Relaxed structures from a DFT study of an O vacancy in a stack of monoclinic HfO2(010) between TiN(001) electrodes

They can include metastable forms and reference structures, such as a clean host or a free molecule. Learned potentials proposed many of the starting structures, and made any amorphous part.

A periodic cell (Hf56N60O111Ti60), relaxed in HSE06:
287
Lattice="10.59 0 0 3.6134 10.0883 0 0.1023 0.1834 29.9502" pbc="T T T"
N 10.025 4.492 0.034
Ti 3.868 5.844 0.033
Ti 10.35 6.586 0.016
Ti 8.617 9.1 0.039
N 6.541 9.492 0.048
N 9.374 0.253 0.104
Ti 7.33 0.678 0.079
N 5.264 1.098 0.1
Ti 3.26 1.377 0.063
Ti 9.643 2.369 0.121
Ti 5.683 3.194 0.1
Ti 12.024 4.146 0.111
Ti 7.996 4.907 0.071
N 5.919 5.316 0.071
N 12.378 6.168 0.057
Ti 6.245 7.415 0.079
N 10.673 8.672 0.108
Ti 4.438 9.823 0.111
Ti 12.655 8.258 0.222
N 3.224 1.52 2.103
Ti 1.176 1.943 2.127
N 9.703 2.384 2.141
N 5.593 3.214 2.131
Ti 3.536 3.651 2.094
N 1.48 4.046 2.135
Ti 10.029 4.494 2.132
N 7.963 4.9 2.131
Ti 5.911 5.318 2.138
N 3.854 5.732 2.12
N 10.331 6.576 2.143
N 6.23 7.402 2.131
Ti 4.186 7.813 2.123
N 8.577 9.094 2.144
N 4.466 9.928 2.141
Ti 9.38 0.299 2.177
N 7.333 0.691 2.156
Ti 5.265 1.094 2.185
Ti 7.647 2.807 2.153
Ti 12.373 6.131 2.167
Ti 8.277 7 2.158
N 12.691 8.258 2.167
Ti 10.605 8.668 2.197
Ti 6.548 9.497 2.153
N 5.274 1.116 4.245
Ti 3.21 1.54 4.225
N 1.163 1.953 4.21
Ti 9.695 2.381 4.224
N 7.642 2.801 4.244
Ti 5.592 3.243 4.209
N 3.533 3.632 4.219
Ti 1.468 4.07 4.212
N 5.901 5.313 4.239
N 4.159 7.831 4.237
N 6.522 9.516 4.244
Ti 4.449 9.924 4.232
N 9.38 0.278 4.251
Ti 7.348 0.707 4.289
N 10.009 4.482 4.255
Ti 7.963 4.896 4.267
Ti 3.851 5.732 4.263
N 12.38 6.157 4.264
Ti 10.317 6.567 4.31
N 8.267 6.998 4.252
Ti 6.206 7.397 4.254
Ti 12.689 8.262 4.256
N 10.628 8.688 4.275
Ti 8.584 9.079 4.26
Ti 5.262 1.128 6.299
N 3.208 1.536 6.321
Ti 1.173 1.98 6.27
N 9.691 2.385 6.317
Ti 7.618 2.807 6.326
Ti 3.514 3.628 6.328
N 1.477 4.059 6.33
N 3.836 5.734 6.343
N 6.205 7.409 6.338
Ti 4.152 7.822 6.325
N 12.69 8.266 6.332
N 8.569 9.107 6.345
N 4.465 9.944 6.314
Ti 9.387 0.272 6.351
N 7.327 0.707 6.367
N 5.572 3.221 6.367
Ti 10.026 4.495 6.398
N 7.942 4.901 6.354
Ti 5.877 5.315 6.362
Ti 12.375 6.166 6.385
N 10.317 6.587 6.36
Ti 8.268 7.002 6.357
Ti 10.607 8.684 6.387
Ti 6.529 9.51 6.363
N 1.161 1.979 8.345
Ti 9.726 2.344 8.35
Ti 4.461 9.98 8.346
Ti 7.304 0.843 8.394
N 5.264 1.111 8.423
Ti 3.195 1.572 8.367
N 7.613 2.818 8.435
Ti 1.503 3.972 8.373
Ti 7.856 4.836 8.381
Ti 3.908 5.71 8.381
Ti 10.253 6.593 8.378
Ti 6.172 7.389 8.388
N 4.149 7.839 8.385
Ti 12.781 8.344 8.364
Ti 8.54 9.168 8.36
N 9.393 0.307 8.519
Ti 5.526 3.172 8.491
N 3.49 3.629 8.454
N 9.993 4.489 8.542
N 8.271 7.011 8.524
N 10.612 8.702 8.531
N 6.506 9.513 8.52
N 5.883 5.292 8.588
N 12.384 6.2 8.556
O 3.063 1.429 10.45
O 9.794 2.39 10.418
O 6.252 7.405 10.489
O 12.602 8.372 10.514
O 4.434 9.917 10.465
O 7.545 0.646 10.558
O 5.206 3.279 10.563
O 12.068 4.243 10.568
O 7.938 5.065 10.58
O 3.877 5.691 10.587
O 10.314 6.589 10.6
O 8.518 8.968 10.636
Hf 9.958 4.307 10.712
Hf 12.603 6.322 10.685
Hf 10.579 8.912 10.675
Hf 6.35 9.559 10.696
Hf 9.575 0.464 10.917
Hf 5.806 5.058 11.183
Hf 8.144 7.01 11.15
Hf 3.272 3.131 11.373
O 6.577 6.373 12.726
O 6.58 9.205 12.748
O 9.756 1.264 12.797
O 6.914 3.882 12.767
O 9.733 4.219 12.773
O 4.327 4.429 12.754
O 12.303 6.181 12.825
O 4.108 1.791 12.899
O 9.042 6.846 12.939
O 1.917 3.339 12.992
O 3.698 8.633 13.112
Hf 5.512 2.973 13.843
Hf 10.872 7.226 13.828
Hf 5.303 7.749 13.764
Hf 10.762 2.801 13.874
Hf 8.139 5.158 13.993
Hf 2.819 4.959 14.176
Hf 13.043 9.891 14.245
Hf 3.899 0.201 14.258
O 5.701 1.152 14.746
O 4.496 6.17 14.822
O 10.937 1.073 14.96
O 9.798 6.084 15.102
O 11.417 8.691 15.164
O 9.457 3.624 15.304
O 4.167 3.715 15.341
O 6.818 3.823 15.317
O 6.047 8.846 15.284
O 1.491 3.776 15.386
O 8.633 8.929 15.36
O 7.176 6.316 15.473
O 12.418 6.281 15.477
O 8.27 1.062 15.621
O 2.942 1.185 15.7
O 3.422 8.797 15.669
Hf 5.584 5.183 16.346
Hf 10.155 10.122 16.263
Hf 10.842 5.07 16.462
Hf 4.825 10.133 16.491
Hf 8.188 2.786 16.756
Hf 7.44 7.917 16.774
Hf 2.907 2.867 16.875
Hf 12.688 7.856 16.886
O 6.459 1.762 17.409
O 1.209 1.803 17.549
O 5.671 6.869 17.476
O 10.977 6.795 17.563
O 4.341 4.239 17.856
O 6.972 4.226 17.92
O 9.603 4.191 17.872
O 6.229 9.275 17.923
O 8.864 9.265 17.872
O 11.492 9.252 17.898
O 1.688 4.247 17.986
O 3.567 9.302 18.045
O 8.318 6.802 18.243
O 3.849 1.806 18.329
O 9.1 1.782 18.314
O 3.051 6.784 18.274
Hf 5.593 2.848 18.946
Hf 10.832 2.849 19.016
Hf 4.76 7.875 19.009
Hf 10.016 7.888 18.979
Hf 8.25 5.078 19.408
Hf 7.47 10.153 19.414
Hf 12.728 10.153 19.43
Hf 2.988 5.091 19.456
O 5.582 1.128 20.09
O 10.811 1.142 20.117
O 4.697 6.152 20.11
O 9.962 6.161 20.112
O 6.004 8.79 20.439
O 1.546 3.723 20.48
O 6.849 3.708 20.456
O 9.476 3.712 20.542
O 11.291 8.783 20.456
O 4.21 3.719 20.558
O 3.358 8.763 20.581
O 8.657 8.774 20.554
O 2.916 1.111 20.906
O 7.307 6.17 20.851
O 12.643 6.182 20.905
O 8.199 1.114 20.973
Hf 5.639 5.093 21.587
Hf 10.909 5.12 21.566
Hf 4.767 10.205 21.579
Hf 10.079 10.186 21.603
Hf 2.917 2.811 22.037
Hf 7.341 7.873 21.976
Hf 12.656 7.911 22.013
Hf 8.248 2.822 22.1
O 1.192 1.824 22.703
O 5.617 6.841 22.7
O 10.961 6.807 22.745
O 6.489 1.768 22.826
O 9.631 4.305 23.022
O 1.769 4.222 23.109
O 4.34 4.242 23.107
O 6.964 4.212 23.105
O 6.154 9.291 23.063
O 8.759 9.313 23.094
O 11.433 9.269 23.11
O 3.473 9.371 23.057
O 8.289 6.828 23.416
O 3.769 1.8 23.607
O 9.291 1.806 23.56
O 2.991 6.927 23.56
Hf 4.727 8.07 24.139
Hf 10.896 3.021 24.216
Hf 9.96 7.879 24.165
Hf 5.481 2.872 24.273
Hf 3.012 5.185 24.544
Hf 8.175 5.136 24.602
Hf 7.372 10.044 24.612
Hf 12.622 10.09 24.652
O 5.211 1.222 25.537
O 11.877 4.81 25.479
O 4.718 6.555 25.54
O 9.376 3.777 25.637
O 6.798 3.894 25.621
O 9.616 6.338 25.595
O 8.578 8.703 25.604
O 11.154 8.872 25.566
O 5.87 9.048 25.608
O 0.91 1.871 25.69
O 4.147 3.962 25.743
O 3.31 8.858 25.679
O 7.996 1.319 25.809
Hf 10.009 10.131 26.645
Hf 6.015 5.43 26.913
Hf 10.519 4.869 27.043
Hf 7.897 2.864 27.241
Hf 8.47 7.263 27.24
Hf 4.584 8.161 27.189
Hf 1.134 1.842 27.683
Hf 3.693 3.771 27.814
O 8.099 5.065 27.756
O 6.419 7.357 27.77
O 3.156 1.844 27.87
O 9.852 2.82 27.922
O 5.808 3.541 27.927
O 1.613 4.051 27.922
O 4.113 5.941 27.883
O 10.346 6.646 27.962
O 8.891 9.149 28.008
O 4.475 9.99 27.969
O 7.289 1.096 28.091
N 4.245 8.011 29.823
N 1.248 2.079 29.935
N 7.769 2.992 29.934
N 3.652 3.817 29.925
N 8.385 7.169 29.924

A periodic cell (Hf56N60O112Ti60), relaxed in HSE06:
288
Lattice="10.59 0 0 3.6134 10.0883 0 0.1023 0.1834 29.9502" pbc="T T T"
N 10.053 4.48 0.015
Ti 3.898 5.828 0.026
N 12.407 6.155 0.05
Ti 10.379 6.572 0.01
Ti 8.648 9.088 0.038
N 6.57 9.479 0.046
N 9.405 0.238 0.095
Ti 7.361 0.658 0.071
N 5.293 1.082 0.093
Ti 3.292 1.361 0.058
Ti 9.671 2.356 0.112
Ti 5.712 3.181 0.096
Ti 12.053 4.133 0.106
Ti 8.026 4.897 0.064
N 5.948 5.302 0.06
Ti 6.268 7.401 0.067
N 10.702 8.658 0.1
Ti 4.464 9.809 0.099
Ti 12.685 8.244 0.208
N 7.368 0.675 2.147
N 3.259 1.503 2.094
Ti 1.209 1.928 2.114
N 9.738 2.368 2.132
Ti 7.684 2.794 2.134
N 5.629 3.196 2.121
Ti 3.57 3.635 2.082
N 1.515 4.027 2.126
Ti 10.064 4.481 2.12
N 7.997 4.884 2.121
Ti 5.947 5.302 2.137
N 3.889 5.713 2.111
N 10.364 6.562 2.139
Ti 8.307 6.981 2.135
N 6.265 7.384 2.125
Ti 4.223 7.796 2.091
N 8.612 9.074 2.142
N 4.502 9.913 2.128
Ti 9.413 0.281 2.175
Ti 5.303 1.077 2.178
Ti 12.407 6.108 2.159
N 12.725 8.241 2.153
Ti 10.635 8.648 2.187
Ti 6.587 9.477 2.152
N 9.425 0.255 4.232
N 5.315 1.096 4.239
Ti 3.249 1.525 4.213
N 1.205 1.931 4.199
Ti 9.738 2.357 4.21
N 7.684 2.779 4.237
Ti 5.633 3.222 4.19
N 3.575 3.61 4.21
Ti 1.512 4.048 4.195
N 10.052 4.458 4.247
N 5.941 5.292 4.227
N 12.423 6.136 4.247
Ti 6.243 7.372 4.249
N 4.198 7.81 4.218
N 6.562 9.497 4.234
Ti 4.485 9.9 4.221
Ti 7.395 0.688 4.279
Ti 8.001 4.875 4.259
Ti 3.894 5.71 4.257
Ti 10.36 6.552 4.303
N 8.309 6.976 4.25
Ti 12.733 8.241 4.253
N 10.672 8.667 4.266
Ti 8.63 9.054 4.262
Ti 9.439 0.263 6.309
Ti 5.311 1.115 6.296
N 3.258 1.512 6.314
Ti 1.228 1.96 6.258
N 9.741 2.356 6.313
Ti 7.662 2.79 6.33
Ti 3.569 3.602 6.316
N 1.524 4.03 6.32
N 7.99 4.873 6.344
Ti 5.936 5.276 6.333
N 3.883 5.707 6.33
N 10.367 6.559 6.34
N 6.253 7.38 6.324
Ti 4.207 7.793 6.316
N 12.736 8.243 6.324
N 8.622 9.09 6.337
Ti 6.585 9.489 6.339
N 4.514 9.917 6.303
N 7.377 0.68 6.355
N 5.618 3.198 6.369
Ti 10.061 4.461 6.395
Ti 12.408 6.124 6.356
Ti 8.322 6.971 6.384
Ti 10.646 8.658 6.385
N 1.218 1.944 8.331
Ti 10.417 6.535 8.347
Ti 12.844 8.314 8.342
Ti 8.599 9.204 8.341
Ti 4.506 9.941 8.335
Ti 7.391 0.819 8.382
N 5.319 1.098 8.433
Ti 3.242 1.547 8.369
Ti 9.804 2.272 8.352
N 7.668 2.783 8.441
N 3.531 3.594 8.447
Ti 1.55 3.964 8.367
Ti 7.895 4.752 8.374
Ti 3.911 5.676 8.37
Ti 6.164 7.372 8.351
N 4.201 7.81 8.389
N 9.456 0.258 8.46
N 5.927 5.278 8.527
N 12.431 6.166 8.529
N 8.346 6.971 8.52
N 10.658 8.687 8.524
N 6.569 9.477 8.514
Ti 5.552 3.154 8.567
N 10.042 4.441 8.557
O 3.13 1.385 10.443
O 4.507 9.893 10.421
O 7.719 0.642 10.518
O 9.944 2.259 10.453
O 3.853 5.621 10.496
O 6.371 7.349 10.452
O 12.64 8.351 10.526
O 5.223 3.339 10.589
O 12.093 4.227 10.559
O 7.963 4.94 10.566
O 10.432 6.578 10.643
Hf 8.32 6.919 10.646
Hf 9.991 4.167 10.725
O 8.572 8.999 10.679
Hf 10.642 8.958 10.67
Hf 6.418 9.521 10.738
Hf 12.619 6.304 10.812
Hf 9.702 0.33 11.118
Hf 5.733 5.22 11.269
Hf 3.265 3.12 11.351
O 5.468 6.662 12.629
O 10.969 8.995 12.746
O 9.705 4.193 12.774
O 4.241 4.325 12.79
O 12.601 6.168 12.806
O 8.559 6.812 12.826
O 3.35 9.064 12.848
O 6.279 9.376 12.803
O 9.433 1.385 12.89
O 4.14 1.747 12.886
O 1.838 3.163 12.938
O 6.81 4.2 12.858
Hf 4.821 8.005 13.785
Hf 10.736 2.783 13.881
Hf 5.459 3.008 13.86
Hf 9.922 7.815 13.971
Hf 8.227 5.032 14.086
Hf 3.749 0.273 14.242
Hf 2.797 5.028 14.206
Hf 12.754 9.97 14.273
O 5.581 1.158 14.838
O 9.961 6.106 14.927
O 4.428 6.208 14.945
O 10.788 1.049 14.968
O 8.603 8.828 15.136
O 9.409 3.701 15.328
O 6.801 3.775 15.343
O 11.277 8.741 15.346
O 5.988 8.858 15.324
O 4.17 3.685 15.357
O 1.443 3.763 15.357
O 3.342 8.732 15.468
O 7.259 6.249 15.551
O 8.176 1.14 15.684
O 2.831 1.222 15.693
O 12.556 6.165 15.756
Hf 5.537 5.205 16.327
Hf 6.48 0.131 16.367
Hf 10.866 5.121 16.448
Hf 4.741 10.153 16.472
Hf 8.148 2.871 16.827
Hf 7.318 7.897 16.788
Hf 2.857 2.908 16.878
Hf 12.632 7.861 16.88
O 1.16 1.821 17.542
O 6.439 1.815 17.498
O 5.618 6.89 17.483
O 10.884 6.853 17.543
O 8.761 9.278 17.764
O 9.578 4.237 17.878
O 4.295 4.281 17.862
O 3.473 9.301 17.941
O 1.643 4.265 17.993
O 6.938 4.266 17.958
O 6.136 9.301 17.952
O 11.406 9.298 17.969
O 3.806 1.835 18.318
O 9.069 1.815 18.333
O 8.242 6.852 18.287
O 2.967 6.85 18.361
Hf 5.536 2.904 18.991
Hf 10.799 2.875 19.02
Hf 4.692 7.91 19.026
Hf 9.955 7.926 18.988
Hf 8.222 5.114 19.431
Hf 7.397 10.191 19.419
Hf 12.672 10.178 19.441
Hf 2.951 5.126 19.464
O 10.787 1.15 20.102
O 5.527 1.152 20.094
O 4.686 6.173 20.103
O 9.951 6.193 20.106
O 1.516 3.748 20.482
O 6.818 3.738 20.479
O 5.953 8.814 20.458
O 8.601 8.81 20.526
O 11.24 8.798 20.488
O 4.178 3.748 20.57
O 9.449 3.739 20.551
O 3.311 8.793 20.558
O 2.874 1.143 20.903
O 7.291 6.194 20.882
O 12.63 6.194 20.941
O 8.16 1.141 20.969
Hf 1.117 0.144 21.588
Hf 5.614 5.127 21.607
Hf 10.885 5.142 21.575
Hf 10.039 10.214 21.608
Hf 7.308 7.904 21.99
Hf 12.621 7.932 22.026
Hf 2.89 2.839 22.051
Hf 8.223 2.845 22.114
O 1.165 1.851 22.701
O 10.932 6.829 22.749
O 5.586 6.874 22.707
O 6.467 1.792 22.829
O 9.609 4.326 23.029
O 3.442 9.385 23.05
O 1.746 4.246 23.116
O 6.942 4.238 23.115
O 4.318 4.268 23.113
O 6.123 9.325 23.073
O 8.728 9.331 23.084
O 11.402 9.296 23.121
O 8.258 6.854 23.43
O 3.748 1.823 23.608
O 9.273 1.824 23.561
O 2.958 6.954 23.582
Hf 10.881 3.041 24.227
Hf 9.937 7.901 24.173
Hf 4.702 8.1 24.162
Hf 5.463 2.897 24.285
Hf 3 5.209 24.556
Hf 8.169 5.154 24.61
Hf 7.349 10.066 24.624
Hf 12.605 10.103 24.659
O 5.198 1.24 25.535
O 11.869 4.821 25.486
O 4.712 6.572 25.548
O 9.376 3.788 25.642
O 6.801 3.905 25.623
O 9.612 6.354 25.595
O 8.563 8.724 25.605
O 11.141 8.885 25.573
O 5.864 9.062 25.614
O 0.927 1.885 25.68
O 4.145 3.974 25.74
O 3.303 8.88 25.688
O 7.98 1.336 25.801
Hf 9.999 10.148 26.645
Hf 6.026 5.432 26.923
Hf 10.525 4.865 27.06
Hf 7.907 2.866 27.248
Hf 8.483 7.267 27.248
Hf 4.578 8.147 27.218
Hf 1.155 1.839 27.677
Hf 3.71 3.759 27.815
O 8.116 5.066 27.755
O 6.429 7.361 27.771
O 3.179 1.832 27.855
O 9.869 2.812 27.913
O 5.827 3.531 27.919
O 1.633 4.044 27.914
O 4.128 5.93 27.88
O 10.367 6.649 27.956
O 8.906 9.148 28.008
O 4.5 9.99 27.963
O 7.313 1.086 28.086
N 4.27 8 29.79
N 1.277 2.067 29.923
N 7.798 2.979 29.918
N 3.679 3.8 29.919
N 8.414 7.157 29.911
